Relaxed structures from a DFT study of these cases:
- MoO2Cl2 adsorbed on a full inhibitor layer of ethanol (bound by EtOH → C2H5O* + ½ H2; 5.7 per nm²) on bare Ru(0001)
- the reaction [C2H5O]* + MoO2Cl2 → Cl* + [C2H5O]MoO2Cl at a full inhibitor layer of ethanol (bound by EtOH → C2H5O* + ½ H2; 5.7 per nm²) on bare Ru(0001)
- the reaction MoO2Cl2 → MoO2Cl* + Cl* at a full inhibitor layer of ethanol (bound by EtOH → C2H5O* + ½ H2; 5.7 per nm²) on bare Ru(0001)
- MoO2Cl2 adsorbed on a full inhibitor layer of ethanol (bound by EtOH → C2H5O* + ½ H2; 5.7 per nm²), less one molecule per cell, on bare Ru(0001)
- the reaction MoO2Cl2 → MoOCl2* + O* at a full inhibitor layer of ethanol (bound by EtOH → C2H5O* + ½ H2; 5.7 per nm²), less one molecule per cell, on bare Ru(0001)
- the reaction MoO2Cl2 → MoO2Cl2* (between the inhibitors) at a full inhibitor layer of ethanol (bound by EtOH → C2H5O* + ½ H2; 5.7 per nm²), less one molecule per cell, on bare Ru(0001)
- the reaction MoO2Cl2 → MoO2Cl* + Cl* at a full inhibitor layer of ethanol (bound by EtOH → C2H5O* + ½ H2; 5.7 per nm²), less one molecule per cell, on bare Ru(0001)
- the reaction [C2H5O]* + MoO2Cl2 → Cl* + [C2H5O]MoO2Cl* at a full inhibitor layer of ethanol (bound by EtOH → C2H5O* + ½ H2; 5.7 per nm²), less one molecule per cell, on bare Ru(0001)

They can include metastable forms and reference structures, such as a clean host or a free molecule. Learned potentials proposed many of the starting structures, and made any amorphous part.

A slab (C18Cl2H45MoO11Ru100), relaxed in r2SCAN+rVV10 with the first 50 atoms held:
177
Lattice="13.485 0 0 -6.7425 11.6784 0 0 0 27.5" pbc="T T F"
Ru 0 1.557 6
Ru 2.697 1.557 6
Ru 5.394 1.557 6
Ru 8.091 1.557 6
Ru 10.788 1.557 6
Ru -1.349 3.893 6
Ru 1.348 3.893 6
Ru 4.045 3.893 6
Ru 6.742 3.893 6
Ru 9.439 3.893 6
Ru -2.697 6.229 6
Ru 0 6.229 6
Ru 2.697 6.229 6
Ru 5.394 6.229 6
Ru 8.091 6.229 6
Ru -4.046 8.564 6
Ru -1.349 8.564 6
Ru 1.348 8.564 6
Ru 4.045 8.564 6
Ru 6.742 8.564 6
Ru -5.394 10.9 6
Ru -2.697 10.9 6
Ru 0 10.9 6
Ru 2.697 10.9 6
Ru 5.394 10.9 6
Ru 1.348 0.779 8.126
Ru 4.045 0.779 8.126
Ru 6.742 0.779 8.126
Ru 9.439 0.779 8.126
Ru 12.136 0.779 8.126
Ru 0 3.114 8.126
Ru 2.697 3.114 8.126
Ru 5.394 3.114 8.126
Ru 8.091 3.114 8.126
Ru 10.788 3.114 8.126
Ru -1.349 5.45 8.126
Ru 1.348 5.45 8.126
Ru 4.045 5.45 8.126
Ru 6.742 5.45 8.126
Ru 9.439 5.45 8.126
Ru -2.697 7.786 8.126
Ru 0 7.786 8.126
Ru 2.697 7.786 8.126
Ru 5.394 7.786 8.126
Ru 8.091 7.786 8.126
Ru -4.046 10.121 8.126
Ru -1.349 10.121 8.126
Ru 1.348 10.121 8.126
Ru 4.045 10.121 8.126
Ru 6.742 10.121 8.126
Ru 0.016 1.548 10.245
Ru 2.679 1.548 10.245
Ru -1.351 3.906 10.246
Ru 4.054 3.903 10.244
Ru 0.005 6.226 10.222
Ru 8.105 6.239 10.245
Ru -4.053 8.55 10.239
Ru -1.333 8.566 10.245
Ru 6.743 8.56 10.221
Ru -2.692 10.907 10.249
Ru -0.009 10.899 10.245
Ru 2.71 10.892 10.241
Ru 10.777 1.55 10.251
Ru 5.401 1.556 10.253
Ru 8.091 1.571 10.259
Ru 1.355 3.899 10.275
Ru 6.743 3.878 10.255
Ru 9.44 3.888 10.251
Ru -2.691 6.215 10.269
Ru 2.701 6.217 10.272
Ru 5.389 6.22 10.275
Ru 1.344 8.564 10.267
Ru 4.05 8.57 10.266
Ru -5.399 10.915 10.28
Ru 5.388 10.896 10.282
Ru 4.049 0.824 12.298
Ru 6.778 0.754 12.308
Ru 9.394 0.762 12.309
Ru 12.123 0.815 12.295
Ru -0.033 3.092 12.284
Ru 2.749 3.117 12.296
Ru 5.355 3.098 12.313
Ru 10.836 3.089 12.304
Ru 8.108 3.162 12.329
Ru 6.764 5.417 12.297
Ru 9.423 5.426 12.299
Ru -1.324 5.473 12.312
Ru 1.346 5.453 12.325
Ru 4.039 5.469 12.304
Ru -2.725 7.814 12.281
Ru 0.012 7.756 12.306
Ru 2.728 7.77 12.306
Ru 5.411 7.768 12.303
Ru 8.049 7.798 12.301
Ru -4 10.106 12.282
Ru -1.388 10.08 12.312
Ru 1.306 10.149 12.284
Ru 6.739 10.079 12.297
Ru 1.343 0.757 12.381
Ru 4.012 10.106 12.376
O -1.332 2.382 13.843
O 0.004 6.254 13.83
O 6.715 8.504 13.843
O -2.699 9.295 13.838
O 4.027 2.37 13.865
O 8.253 4.657 13.915
O 1.324 11.669 13.855
O 1.392 0.851 14.352
H 3.137 7.973 14.372
O 3.887 9.923 14.376
H 1.936 9.271 14.636
C 2.982 8.999 14.867
H -5.208 10.559 14.931
H 6.645 11.222 14.946
H -3.169 6.028 14.991
H 4.021 4.714 15.102
H 6.66 6.232 15.185
C -5.786 11.469 15.165
H 6.406 1.433 15.343
C -1.302 2.484 15.266
C 3.878 2.58 15.275
H 9.409 3.753 15.347
C 8.73 4.609 15.264
C 0.023 6.287 15.271
H 5.037 6.906 15.266
C 6.6 8.38 15.266
C -2.618 9.346 15.261
H -1.408 11.101 15.252
H -3.143 11.417 15.321
C 1.251 11.673 15.283
H 8.018 2.131 15.443
H 1.007 4.381 15.425
H 10.199 1.725 15.521
H 2.809 2.521 15.499
H -1.549 3.521 15.531
H 5.555 3.913 15.466
H 2.095 5.776 15.484
H 11.448 0.482 15.586
H -0.274 2.28 15.575
H -0.958 5.963 15.623
H 8.811 6.748 15.568
C 6.058 7.022 15.636
H 0.173 7.328 15.578
H -1.816 8.67 15.574
H 5.935 9.179 15.604
H 0.641 10.818 15.596
C 4.482 3.902 15.673
C 9.458 5.874 15.655
H 7.594 8.543 15.697
H -3.565 8.972 15.666
C -2.35 10.764 15.69
H 2.265 11.521 15.66
C 7.403 1.293 15.768
H 4.375 1.755 15.794
C 1.12 5.401 15.804
C 11.209 1.509 15.876
H 7.871 4.428 15.921
C 3.104 8.795 16.37
C 1.116 0.128 16.639
H 4.319 4.088 16.738
H 9.816 5.802 16.686
H 6.059 6.892 16.722
H 2.36 8.072 16.713
H 4.094 8.445 16.655
H -2.285 10.843 16.777
H 2.142 0.432 16.857
H 0.451 0.937 16.942
H 7.333 1.303 16.859
H 1.084 5.382 16.896
H 2.911 9.74 16.881
H 11.218 1.585 16.966
H -5.862 10.932 17.253
O -0.298 8.934 17.668
O -1.271 6.361 18.126
Mo -1.267 7.966 18.669
Cl -3.405 8.759 18.679
Cl -0.529 8.071 20.81

A slab (C18Cl2H45MoO11Ru100), relaxed in r2SCAN+rVV10 with the first 50 atoms held:
177
Lattice="13.485 0 0 -6.7425 11.6784 0 0 0 27.5" pbc="T T F"
Ru 0 1.557 6
Ru 2.697 1.557 6
Ru 5.394 1.557 6
Ru 8.091 1.557 6
Ru 10.788 1.557 6
Ru -1.349 3.893 6
Ru 1.348 3.893 6
Ru 4.045 3.893 6
Ru 6.742 3.893 6
Ru 9.439 3.893 6
Ru -2.697 6.229 6
Ru 0 6.229 6
Ru 2.697 6.229 6
Ru 5.394 6.229 6
Ru 8.091 6.229 6
Ru -4.046 8.564 6
Ru -1.349 8.564 6
Ru 1.348 8.564 6
Ru 4.045 8.564 6
Ru 6.742 8.564 6
Ru -5.394 10.9 6
Ru -2.697 10.9 6
Ru 0 10.9 6
Ru 2.697 10.9 6
Ru 5.394 10.9 6
Ru 1.348 0.779 8.126
Ru 4.045 0.779 8.126
Ru 6.742 0.779 8.126
Ru 9.439 0.779 8.126
Ru 12.136 0.779 8.126
Ru 0 3.114 8.126
Ru 2.697 3.114 8.126
Ru 5.394 3.114 8.126
Ru 8.091 3.114 8.126
Ru 10.788 3.114 8.126
Ru -1.349 5.45 8.126
Ru 1.348 5.45 8.126
Ru 4.045 5.45 8.126
Ru 6.742 5.45 8.126
Ru 9.439 5.45 8.126
Ru -2.697 7.786 8.126
Ru 0 7.786 8.126
Ru 2.697 7.786 8.126
Ru 5.394 7.786 8.126
Ru 8.091 7.786 8.126
Ru -4.046 10.121 8.126
Ru -1.349 10.121 8.126
Ru 1.348 10.121 8.126
Ru 4.045 10.121 8.126
Ru 6.742 10.121 8.126
Ru 0.013 1.545 10.248
Ru 2.677 1.548 10.245
Ru -1.353 3.907 10.245
Ru 4.053 3.902 10.245
Ru 9.441 3.887 10.25
Ru 0.005 6.225 10.224
Ru 8.107 6.238 10.243
Ru -4.051 8.55 10.24
Ru -1.332 8.568 10.248
Ru 4.043 8.561 10.242
Ru 6.744 8.564 10.227
Ru -0.011 10.903 10.246
Ru 2.711 10.898 10.245
Ru 5.401 1.557 10.253
Ru 8.091 1.569 10.258
Ru 10.779 1.551 10.257
Ru 1.353 3.899 10.274
Ru 6.742 3.879 10.253
Ru -2.691 6.217 10.27
Ru 2.697 6.217 10.261
Ru 5.388 6.22 10.271
Ru 1.344 8.558 10.272
Ru -5.399 10.917 10.28
Ru -2.692 10.91 10.251
Ru 5.387 10.906 10.3
Ru 4.048 0.826 12.299
Ru 6.78 0.754 12.306
Ru 9.396 0.758 12.32
Ru 12.114 0.806 12.314
Ru -0.036 3.096 12.282
Ru 2.747 3.116 12.291
Ru 5.35 3.106 12.312
Ru 10.839 3.09 12.306
Ru 8.107 3.16 12.321
Ru 6.773 5.414 12.297
Ru 9.423 5.423 12.298
Ru -1.325 5.472 12.31
Ru 1.349 5.463 12.324
Ru 4.038 5.462 12.3
Ru -2.718 7.821 12.284
Ru 0.013 7.751 12.312
Ru 2.758 7.819 12.323
Ru 5.425 7.781 12.285
Ru 8.056 7.797 12.299
Ru -4 10.108 12.283
Ru -1.39 10.086 12.317
Ru 4.005 10.082 12.345
Ru 6.746 10.079 12.303
Ru 1.308 10.153 12.278
Ru 1.338 0.763 12.385
O -0.006 6.241 13.834
O 6.738 8.52 13.85
O -2.699 9.309 13.841
O 8.063 0.013 13.876
O -1.338 2.42 13.858
O 4.017 2.389 13.872
O 8.216 4.665 13.902
O 3.511 8.766 14.034
O 1.378 0.887 14.357
H 6.562 11.334 14.926
H 4.055 4.772 15.03
H -3.213 6.049 15.033
H 1.754 9.363 14.954
H -5.321 10.604 14.974
H 6.25 1.505 15.105
H 6.5 6.278 15.221
C 2.697 8.859 15.2
C -5.865 11.542 15.175
C 7.885 0.139 15.289
H 7.82 2.28 15.286
C 3.838 2.649 15.27
C -1.347 2.67 15.261
C 8.635 4.681 15.271
C 0.02 6.265 15.271
H 4.93 7.08 15.289
C 6.602 8.424 15.271
C -2.67 9.325 15.268
H -1.615 3.724 15.413
H 9.3 3.826 15.428
H 5.555 3.931 15.434
H 0.953 4.336 15.421
H 2.078 5.695 15.44
H 8.732 6.829 15.387
H -1.493 11.105 15.411
H -3.233 11.388 15.35
H 10.175 1.848 15.497
H 2.763 2.636 15.469
H 2.439 7.837 15.504
C 7.211 1.442 15.623
H -0.328 2.514 15.623
C 4.48 3.963 15.635
H -0.969 5.96 15.628
C 9.351 5.962 15.62
H 0.191 7.299 15.583
H -1.862 8.659 15.593
H -3.616 8.912 15.63
H 5.995 9.273 15.596
H 0.542 10.967 15.63
C 5.957 7.117 15.66
H 7.596 8.53 15.718
H 8.866 0.069 15.761
H 11.487 0.715 15.843
H 4.29 1.824 15.83
C 1.101 5.353 15.79
C -2.459 10.733 15.756
H 7.748 4.541 15.9
C 11.164 1.751 15.951
H 3.876 10.484 15.96
C 3.422 9.561 16.327
C 1.005 0.213 16.649
H 7.045 1.529 16.701
H 4.318 4.197 16.69
H 9.599 5.984 16.684
H 5.954 7.002 16.747
H 4.206 8.933 16.748
H -2.488 10.769 16.847
H 2.039 0.448 16.902
H 0.386 1.071 16.915
H 1.098 5.342 16.883
H 11.092 1.989 17.015
H 2.724 9.811 17.129
H -6.052 11.043 17.263
Cl -0.001 8.805 17.995
O -3.232 8.274 18.134
Cl -1.514 5.515 18.512
Mo -1.819 7.748 18.909
O -1.893 8.046 20.566

A slab (C18Cl2H45MoO11Ru100, net moment 0.5 μB), relaxed in r2SCAN+rVV10 with the first 50 atoms held:
177
Lattice="13.485 0 0 -6.7425 11.6784 0 0 0 27.5" pbc="T T F"
Ru 0 1.557 6
Ru 2.697 1.557 6
Ru 5.394 1.557 6
Ru 8.091 1.557 6
Ru 10.788 1.557 6
Ru -1.349 3.893 6
Ru 1.348 3.893 6
Ru 4.045 3.893 6
Ru 6.742 3.893 6
Ru 9.439 3.893 6
Ru -2.697 6.229 6
Ru 0 6.229 6
Ru 2.697 6.229 6
Ru 5.394 6.229 6
Ru 8.091 6.229 6
Ru -4.046 8.564 6
Ru -1.349 8.564 6
Ru 1.348 8.564 6
Ru 4.045 8.564 6
Ru 6.742 8.564 6
Ru -5.394 10.9 6
Ru -2.697 10.9 6
Ru 0 10.9 6
Ru 2.697 10.9 6
Ru 5.394 10.9 6
Ru 1.348 0.779 8.126
Ru 4.045 0.779 8.126
Ru 6.742 0.779 8.126
Ru 9.439 0.779 8.126
Ru 12.136 0.779 8.126
Ru 0 3.114 8.126
Ru 2.697 3.114 8.126
Ru 5.394 3.114 8.126
Ru 8.091 3.114 8.126
Ru 10.788 3.114 8.126
Ru -1.349 5.45 8.126
Ru 1.348 5.45 8.126
Ru 4.045 5.45 8.126
Ru 6.742 5.45 8.126
Ru 9.439 5.45 8.126
Ru -2.697 7.786 8.126
Ru 0 7.786 8.126
Ru 2.697 7.786 8.126
Ru 5.394 7.786 8.126
Ru 8.091 7.786 8.126
Ru -4.046 10.121 8.126
Ru -1.349 10.121 8.126
Ru 1.348 10.121 8.126
Ru 4.045 10.121 8.126
Ru 6.742 10.121 8.126
Ru 0.016 1.547 10.246
Ru 2.679 1.547 10.245
Ru -1.351 3.906 10.245
Ru 4.055 3.904 10.244
Ru 0.005 6.226 10.223
Ru 8.106 6.239 10.245
Ru -4.052 8.55 10.239
Ru -1.333 8.566 10.246
Ru 6.743 8.56 10.222
Ru -2.691 10.908 10.25
Ru -0.009 10.899 10.245
Ru 2.71 10.891 10.242
Ru 10.777 1.549 10.252
Ru 5.401 1.555 10.253
Ru 8.09 1.572 10.26
Ru 1.354 3.898 10.275
Ru 6.744 3.877 10.254
Ru 9.44 3.888 10.252
Ru -2.691 6.216 10.27
Ru 2.702 6.216 10.273
Ru 5.387 6.22 10.276
Ru 1.344 8.564 10.267
Ru 4.05 8.57 10.266
Ru -5.399 10.916 10.281
Ru 5.388 10.895 10.283
Ru 4.049 0.823 12.298
Ru 6.778 0.753 12.309
Ru 9.392 0.76 12.309
Ru 12.124 0.816 12.296
Ru -0.033 3.092 12.285
Ru 2.749 3.114 12.294
Ru 5.354 3.095 12.313
Ru 10.838 3.088 12.304
Ru 8.108 3.164 12.329
Ru 6.764 5.418 12.295
Ru 9.421 5.424 12.3
Ru -1.324 5.472 12.312
Ru 1.345 5.452 12.325
Ru 4.039 5.466 12.306
Ru -2.725 7.816 12.283
Ru 0.012 7.755 12.306
Ru 2.728 7.771 12.309
Ru 5.411 7.768 12.303
Ru 8.051 7.797 12.3
Ru -4 10.106 12.282
Ru -1.388 10.079 12.313
Ru 1.306 10.148 12.284
Ru 6.738 10.077 12.298
Ru 1.345 0.758 12.384
Ru 4.011 10.105 12.376
O -1.331 2.38 13.843
O 0.003 6.251 13.828
O 6.717 8.504 13.842
O -2.701 9.304 13.837
O 4.027 2.378 13.865
O 8.253 4.656 13.917
O 1.324 11.67 13.855
O 1.391 0.842 14.356
H 3.136 7.975 14.37
O 3.888 9.925 14.376
H 1.937 9.274 14.644
C 2.984 9 14.869
H -5.214 10.541 14.9
H 6.638 11.2 14.898
H 4.037 4.754 15.035
H -3.163 6.024 14.985
C -5.798 11.445 15.144
H 6.674 6.236 15.189
H 6.398 1.43 15.333
C -1.304 2.477 15.268
C 3.89 2.626 15.27
H 9.414 3.748 15.344
C 8.737 4.606 15.265
C 0.017 6.276 15.27
H 5.048 6.904 15.272
C 6.605 8.383 15.266
C -2.625 9.36 15.262
H -1.411 11.113 15.26
H -3.146 11.435 15.319
C 1.246 11.675 15.284
H 8.007 2.134 15.446
H 5.576 3.954 15.378
H 0.995 4.368 15.415
H 10.194 1.721 15.508
H 2.823 2.584 15.505
H -1.547 3.513 15.537
H 2.087 5.76 15.495
H 11.44 0.476 15.58
H -0.277 2.267 15.577
C 4.509 3.956 15.619
H -0.966 5.953 15.616
H 8.822 6.744 15.575
C 6.069 7.024 15.64
H 0.167 7.315 15.583
H -1.822 8.686 15.578
H 5.938 9.18 15.603
H 0.639 10.817 15.596
C 9.468 5.869 15.654
H 7.6 8.551 15.695
H -3.572 8.986 15.666
C -2.356 10.778 15.691
H 2.26 11.527 15.663
C 7.392 1.293 15.765
H 4.386 1.813 15.808
C 1.108 5.385 15.803
C 11.201 1.503 15.87
H 7.88 4.426 15.925
C 3.113 8.793 16.37
C 1.074 0.062 16.629
H 4.104 8.442 16.649
H 4.38 4.18 16.681
H 9.834 5.794 16.682
H 6.073 6.896 16.726
H 2.369 8.072 16.717
H -2.298 10.853 16.778
H 2.1 0.328 16.887
H 0.421 0.879 16.938
H 7.313 1.301 16.855
H 1.062 5.356 16.894
H 2.924 9.738 16.883
H 11.204 1.578 16.96
H -5.943 10.854 17.206
O -0.278 8.945 17.612
O -1.251 6.353 18.097
Mo -1.235 7.967 18.623
Cl -3.381 8.763 18.676
Cl -0.496 8.094 20.771

A slab (C18Cl2H45MoO11Ru100), relaxed in r2SCAN+rVV10 with the first 50 atoms held:
177
Lattice="13.485 0 0 -6.7425 11.6784 0 0 0 27.5" pbc="T T F"
Ru 0 1.557 6
Ru 2.697 1.557 6
Ru 5.394 1.557 6
Ru 8.091 1.557 6
Ru 10.788 1.557 6
Ru -1.349 3.893 6
Ru 1.348 3.893 6
Ru 4.045 3.893 6
Ru 6.742 3.893 6
Ru 9.439 3.893 6
Ru -2.697 6.229 6
Ru 0 6.229 6
Ru 2.697 6.229 6
Ru 5.394 6.229 6
Ru 8.091 6.229 6
Ru -4.046 8.564 6
Ru -1.349 8.564 6
Ru 1.348 8.564 6
Ru 4.045 8.564 6
Ru 6.742 8.564 6
Ru -5.394 10.9 6
Ru -2.697 10.9 6
Ru 0 10.9 6
Ru 2.697 10.9 6
Ru 5.394 10.9 6
Ru 1.348 0.779 8.126
Ru 4.045 0.779 8.126
Ru 6.742 0.779 8.126
Ru 9.439 0.779 8.126
Ru 12.136 0.779 8.126
Ru 0 3.114 8.126
Ru 2.697 3.114 8.126
Ru 5.394 3.114 8.126
Ru 8.091 3.114 8.126
Ru 10.788 3.114 8.126
Ru -1.349 5.45 8.126
Ru 1.348 5.45 8.126
Ru 4.045 5.45 8.126
Ru 6.742 5.45 8.126
Ru 9.439 5.45 8.126
Ru -2.697 7.786 8.126
Ru 0 7.786 8.126
Ru 2.697 7.786 8.126
Ru 5.394 7.786 8.126
Ru 8.091 7.786 8.126
Ru -4.046 10.121 8.126
Ru -1.349 10.121 8.126
Ru 1.348 10.121 8.126
Ru 4.045 10.121 8.126
Ru 6.742 10.121 8.126
Ru 5.398 1.574 10.226
Ru 8.093 1.557 10.246
Ru -1.362 3.907 10.215
Ru 0.009 6.238 10.227
Ru 8.104 6.238 10.238
Ru 4.048 8.564 10.242
Ru 6.745 8.563 10.222
Ru -5.395 10.902 10.243
Ru -2.713 10.905 10.249
Ru -0.004 10.916 10.242
Ru 0.005 1.554 10.257
Ru 2.684 1.559 10.278
Ru 10.796 1.557 10.258
Ru 1.354 3.9 10.26
Ru 4.05 3.901 10.257
Ru 6.754 3.889 10.261
Ru 9.428 3.888 10.257
Ru -2.69 6.246 10.266
Ru 2.699 6.231 10.261
Ru 5.389 6.216 10.271
Ru -4.03 8.562 10.266
Ru -1.346 8.561 10.262
Ru 1.346 8.552 10.267
Ru 2.71 10.902 10.261
Ru 5.403 10.913 10.265
Ru 12.122 0.743 12.336
Ru 4.094 0.81 12.294
Ru 6.698 0.828 12.277
Ru 9.431 0.817 12.292
Ru 5.369 3.11 12.311
Ru 10.832 3.142 12.264
Ru -0.041 3.154 12.33
Ru 2.687 3.182 12.341
Ru 6.761 5.411 12.291
Ru 9.412 5.436 12.286
Ru -1.334 5.46 12.267
Ru 1.347 5.501 12.286
Ru 4.052 5.465 12.296
Ru 2.8 7.822 12.343
Ru 5.436 7.773 12.274
Ru 8.069 7.801 12.286
Ru -4.017 10.133 12.278
Ru -1.326 10.115 12.28
Ru 1.301 10.136 12.27
Ru 4.023 10.095 12.305
Ru 6.742 10.071 12.282
Ru 1.426 0.738 12.425
Ru -2.739 7.761 12.371
Ru 8.146 3.09 12.488
Ru 0.006 7.841 12.456
O 0.029 6.169 13.803
O 5.209 1.738 13.922
O 8.289 4.672 13.937
O 6.71 8.435 13.857
O -0.087 9.489 13.902
O 8.932 1.821 14.037
O 3.614 8.95 14.028
O -0.467 3.421 14.279
O -2.551 7.648 14.341
O 2.44 3.325 14.403
O 1.809 0.504 14.492
Mo 0.977 2.317 14.48
H -4.225 10.305 14.62
H 7.672 0.339 14.745
Cl 12.21 0.545 14.711
H 2.489 10.469 14.848
H 10.529 3.332 14.853
H -2.718 5.096 14.906
H 9.107 6.861 14.88
H -5.972 10.476 14.919
H -1.7 11.255 15
C 8.143 1.273 15.089
H 4.485 4.118 15.062
H 6.482 6.092 15.116
H 4.871 6.822 15.09
H 1.899 8.832 15.122
C 2.796 9.444 15.088
C -4.998 10.923 15.123
C 0.048 6.12 15.246
C -3.651 7.616 15.208
H -4.193 8.567 15.161
C 4.886 2.02 15.301
H 7.329 1.968 15.301
C 8.743 4.468 15.286
H 2.032 6.97 15.338
C 6.485 8.237 15.259
C -0.288 9.683 15.312
C 10.234 4.256 15.357
H -2.419 9.687 15.353
H 3.843 1.749 15.469
H 6.165 3.751 15.479
H -0.445 5.191 15.535
C 5.866 6.89 15.537
H 1.975 5.218 15.562
H -0.567 6.955 15.581
H 5.838 9.049 15.591
C -1.601 10.351 15.601
C 5.127 3.466 15.656
H 8.208 3.615 15.702
H 0.534 10.297 15.687
C 1.459 6.153 15.778
H 7.445 8.33 15.775
H -0.225 8.713 15.808
H 5.508 1.369 15.923
H 8.442 5.345 15.867
H 9.861 0.449 16.1
C 8.98 1.045 16.329
H 10.561 4.158 16.397
C 3.48 9.403 16.436
H 4.322 10.095 16.481
H 5.781 6.73 16.616
C -3.223 7.367 16.646
C -4.742 11.007 16.609
H 9.324 1.99 16.749
H 4.893 3.625 16.713
H -2.688 6.424 16.747
H 3.822 8.394 16.669
H -1.655 10.619 16.66
H -3.845 11.589 16.821
Cl 0.773 2.499 16.86
H 1.435 6.286 16.863
H -2.573 8.168 17.002
H -4.608 10.001 17.014
H 8.385 0.528 17.087
H -5.583 11.485 17.11
H 2.761 9.701 17.205
H -4.102 7.334 17.297

A slab (C18Cl2H45MoO11Ru100), relaxed in r2SCAN+rVV10 with the first 50 atoms held:
177
Lattice="13.485 0 0 -6.7425 11.6784 0 0 0 27.5" pbc="T T F"
Ru 0 1.557 6
Ru 2.697 1.557 6
Ru 5.394 1.557 6
Ru 8.091 1.557 6
Ru 10.788 1.557 6
Ru -1.349 3.893 6
Ru 1.348 3.893 6
Ru 4.045 3.893 6
Ru 6.742 3.893 6
Ru 9.439 3.893 6
Ru -2.697 6.229 6
Ru 0 6.229 6
Ru 2.697 6.229 6
Ru 5.394 6.229 6
Ru 8.091 6.229 6
Ru -4.046 8.564 6
Ru -1.349 8.564 6
Ru 1.348 8.564 6
Ru 4.045 8.564 6
Ru 6.742 8.564 6
Ru -5.394 10.9 6
Ru -2.697 10.9 6
Ru 0 10.9 6
Ru 2.697 10.9 6
Ru 5.394 10.9 6
Ru 1.348 0.779 8.126
Ru 4.045 0.779 8.126
Ru 6.742 0.779 8.126
Ru 9.439 0.779 8.126
Ru 12.136 0.779 8.126
Ru 0 3.114 8.126
Ru 2.697 3.114 8.126
Ru 5.394 3.114 8.126
Ru 8.091 3.114 8.126
Ru 10.788 3.114 8.126
Ru -1.349 5.45 8.126
Ru 1.348 5.45 8.126
Ru 4.045 5.45 8.126
Ru 6.742 5.45 8.126
Ru 9.439 5.45 8.126
Ru -2.697 7.786 8.126
Ru 0 7.786 8.126
Ru 2.697 7.786 8.126
Ru 5.394 7.786 8.126
Ru 8.091 7.786 8.126
Ru -4.046 10.121 8.126
Ru -1.349 10.121 8.126
Ru 1.348 10.121 8.126
Ru 4.045 10.121 8.126
Ru 6.742 10.121 8.126
Ru 0.014 1.545 10.243
Ru 2.683 1.553 10.249
Ru -1.353 3.901 10.247
Ru 0 6.224 10.218
Ru 8.096 6.22 10.239
Ru -4.06 8.55 10.239
Ru -1.335 8.567 10.239
Ru 4.029 8.568 10.236
Ru 6.761 8.553 10.245
Ru 2.705 10.896 10.244
Ru 5.393 10.909 10.237
Ru 5.404 1.55 10.254
Ru 8.09 1.571 10.255
Ru 10.779 1.551 10.255
Ru 1.358 3.892 10.288
Ru 4.046 3.898 10.255
Ru 6.754 3.895 10.273
Ru 9.428 3.904 10.307
Ru -2.714 6.21 10.276
Ru 2.693 6.231 10.268
Ru 5.393 6.228 10.26
Ru 1.348 8.564 10.255
Ru -5.387 10.915 10.274
Ru -2.694 10.903 10.25
Ru -0.011 10.899 10.258
Ru 6.769 0.729 12.316
Ru 9.414 0.729 12.305
Ru 4.061 0.827 12.3
Ru 12.123 0.829 12.297
Ru -0.024 3.082 12.296
Ru 2.722 3.112 12.312
Ru 5.356 3.08 12.291
Ru 8.075 3.104 12.349
Ru 10.83 3.085 12.299
Ru 6.626 5.412 12.347
Ru -1.301 5.487 12.288
Ru 1.328 5.465 12.309
Ru 4.016 5.468 12.3
Ru -2.689 7.846 12.26
Ru 0.01 7.766 12.282
Ru 2.702 7.807 12.344
Ru 5.377 7.831 12.261
Ru 8.086 7.825 12.335
Ru -4.004 10.096 12.285
Ru -1.38 10.087 12.318
Ru 4.12 10.117 12.298
Ru 6.704 10.117 12.272
Ru 1.345 10.166 12.28
Ru 1.36 0.759 12.366
Ru 9.543 5.413 12.453
O 0.031 6.308 13.829
O 4.133 2.279 13.865
O 12.144 2.256 13.878
O -2.711 9.227 13.875
O 5.453 9.442 13.871
O 1.374 11.545 13.893
O 1.329 0.811 14.324
O 6.211 5.547 14.303
O 2.721 7.831 14.33
Mo 7.949 6.098 14.434
O 7.997 7.891 14.356
O 9.859 5.568 14.539
H 3.511 5.925 14.567
Cl 7.913 3.117 14.703
H 4.667 7.249 14.706
H -1.772 4.825 14.81
H -5.278 10.503 14.859
H -3.766 11.401 14.905
H 10.613 0.514 15.011
C 3.634 6.975 14.952
H 10.398 3.686 15.076
H 0.949 9.937 15.101
C -4.844 11.482 15.119
C 4.515 2.138 15.245
C 5.305 9.867 15.239
C 1.477 10.892 15.176
H 5.568 1.844 15.253
C 12.184 1.935 15.277
C 10.726 4.704 15.267
C 0.164 6.382 15.255
H -2.712 7.781 15.335
C -2.817 8.868 15.265
H 2.53 10.65 15.331
H 5.574 10.925 15.263
H -0.429 1.296 15.41
H 0.153 4.237 15.425
H 1.75 4.955 15.369
H 0.824 7.226 15.469
H 4.241 9.77 15.475
H 4.922 4.221 15.569
H -3.827 9.11 15.597
H 3.913 1.331 15.668
C 10.904 1.281 15.732
H -0.828 6.583 15.669
H 10.078 1.985 15.809
H -1.121 2.858 15.833
C 0.743 5.088 15.765
H -0.773 9.278 15.773
C 4.321 3.422 16.006
H 3.268 3.707 16.014
H -1.865 10.659 15.97
H 6.629 0.297 16.135
H 7.19 9.238 16.115
C -1.775 9.577 16.084
H 5.928 8.03 16.212
C 6.121 9.098 16.246
C 7.676 0.049 16.305
H 8.23 0.977 16.427
C 3.486 6.976 16.464
C 1.684 0.1 16.594
H 11.049 0.803 16.705
H 2.033 1.107 16.836
C -2.72 4.991 16.751
Cl 7.694 6.057 16.824
H 2.523 6.585 16.786
H 3.584 7.996 16.84
H 0.629 0.03 16.864
H 0.785 5.076 16.857
H 4.278 6.37 16.911
H 4.648 3.282 17.04
H -2.632 6.06 16.952
H -1.897 9.33 17.142
H -1.851 4.489 17.183
H 5.844 9.455 17.243
H -4.509 11.061 17.208
H 0.999 11.15 17.232
H 9.866 4.636 17.25
